Relaxed structures from a DFT study of Cl substituting for Cu at the (112)[1-10] symmetric tilt grain boundary in θ-CuAl2

They can include metastable forms and reference structures, such as a clean host or a free molecule. Learned potentials proposed many of the starting structures, and made any amorphous part.

A bicrystal and its third vector (Al92ClCu45), relaxed in r2SCAN:
138
Lattice="8.4873 4.8752 0.0005 0 9.7504 -0.0028 0.0055 -0.0068 24.2767" pbc="T T T"
Cu 2.189 10.499 0.039
Al 5.264 6.215 0.238
Cu 5.41 8.662 0.2
Al 5.384 11.342 0.299
Al 1.01 3.463 0.861
Al 1.04 8.431 1.065
Cu 3.237 7.181 1.639
Cu 7.328 7.24 1.569
Cu 7.442 12.085 1.578
Cu 3.236 2.307 1.65
Al 3.935 4.648 1.842
Al 6.68 4.673 1.808
Al 3.842 9.614 1.821
Al 6.815 9.649 1.865
Al 1.074 1.107 2.417
Al 1.125 5.871 2.394
Al 5.315 7.293 3.106
Al 5.345 12.124 3.079
Al 2.418 3.535 3.815
Cu 3.22 6.008 3.804
Cu 7.442 6.039 3.767
Al 2.441 8.414 3.816
Al 8.25 8.427 3.803
Cu 3.22 10.896 3.827
Cu 7.491 10.93 3.813
Al 8.259 13.333 3.783
Al 5.342 4.733 4.47
Al 5.359 9.623 4.479
Al 1.092 1.222 5.227
Al 1.117 6.094 5.232
Al 4.004 2.387 5.878
Cu 3.224 4.812 5.891
Cu 7.465 4.846 5.876
Al 4.001 7.263 5.869
Al 6.708 7.283 5.887
Cu 3.238 9.711 5.901
Cu 7.486 9.716 5.891
Al 6.706 12.161 5.893
Al 1.109 3.558 6.534
Al 1.101 8.461 6.48
Al 5.353 4.915 7.297
Al 5.376 9.796 7.31
Al 2.46 6.109 7.945
Al 8.27 11.011 7.944
Cu 3.237 3.596 7.974
Al 8.251 6.103 7.979
Cu 3.263 8.501 7.964
Cu 7.497 8.501 7.976
Al 2.475 10.942 7.993
Cu 7.458 13.418 7.988
Al 5.37 7.266 8.591
Al 5.386 12.129 8.644
Al 1.13 8.616 9.19
Al 1.142 3.652 9.313
Al 4.068 4.919 9.852
Al 6.793 9.836 9.91
Cu 3.285 2.351 10.119
Al 6.768 4.917 10.097
Cu 3.194 7.323 10.137
Al 4.012 9.675 10.086
Cu 7.442 7.345 10.224
Cu 7.51 12.25 10.216
Al 1.103 6.056 10.491
Al 1.119 1.245 10.608
Al 5.292 6.879 11.34
Al 5.389 11.681 11.392
Al 0.634 8.635 11.759
Al 0.164 3.817 11.891
Cu 6.171 9.192 12.165
Cu 6.791 13.527 12.352
Al 3.028 1.926 12.55
Al 3.213 8.168 12.496
Cl 3.248 4.799 12.628
Al 7.533 6.171 12.826
Al 7.636 11.126 12.923
Cu 0.98 2.463 13.826
Al 5.192 4.991 13.795
Cu 5.311 7.44 13.765
Cu 5.318 12.176 13.826
Cu 1.119 7.459 13.859
Al 1.434 5.02 13.966
Al 4.568 9.874 14.048
Al 1.794 9.881 14.099
Al 7.359 8.687 14.552
Al 7.449 13.449 14.727
Al 3.145 2.442 15.329
Al 3.201 7.35 15.288
Al 0.2 1.299 16.022
Cu 1.015 3.708 15.968
Cu 5.227 3.741 15.955
Al 6.017 6.201 16.035
Cu 1.029 8.574 16.038
Cu 5.294 8.586 16.024
Al 6.034 11.07 16.036
Al 0.207 6.197 16.058
Al 3.128 5.015 16.635
Al 3.148 9.857 16.684
Al 7.384 8.52 17.428
Al 7.358 13.398 17.481
Al 1.78 2.459 18.078
Cu 1.018 4.895 18.069
Cu 5.248 4.908 18.096
Al 1.796 7.332 18.096
Al 4.496 7.356 18.09
Cu 1.014 9.777 18.088
Cu 5.255 9.8 18.114
Al 4.487 12.237 18.086
Al 7.382 6.17 18.736
Al 7.385 11.033 18.739
Al 3.135 4.823 19.494
Al 3.137 9.704 19.509
Al 0.208 3.595 20.13
Cu 1.01 1.219 20.17
Al 6.043 3.659 20.18
Cu 1.009 6.093 20.158
Cu 5.259 6.124 20.184
Al 0.225 8.479 20.163
Al 6.034 8.543 20.194
Cu 5.26 10.991 20.205
Al 3.133 2.476 20.837
Al 3.136 7.362 20.837
Al 7.384 5.918 21.522
Al 7.4 10.912 21.538
Al 1.729 4.729 22.051
Al 1.771 9.642 22.072
Al 4.553 4.913 22.224
Cu 5.289 7.335 22.325
Al 4.618 9.822 22.304
Cu 5.287 12.25 22.322
Cu 1.08 2.327 22.44
Cu 1.083 7.233 22.39
Al 7.446 8.466 22.934
Al 7.365 13.221 23.233
Al 3.248 3.029 23.6
Al 3.154 7.973 23.608
Al 8.257 5.842 24.064
Al 8.469 10.712 24.083
Cu 2.511 5.505 24.194
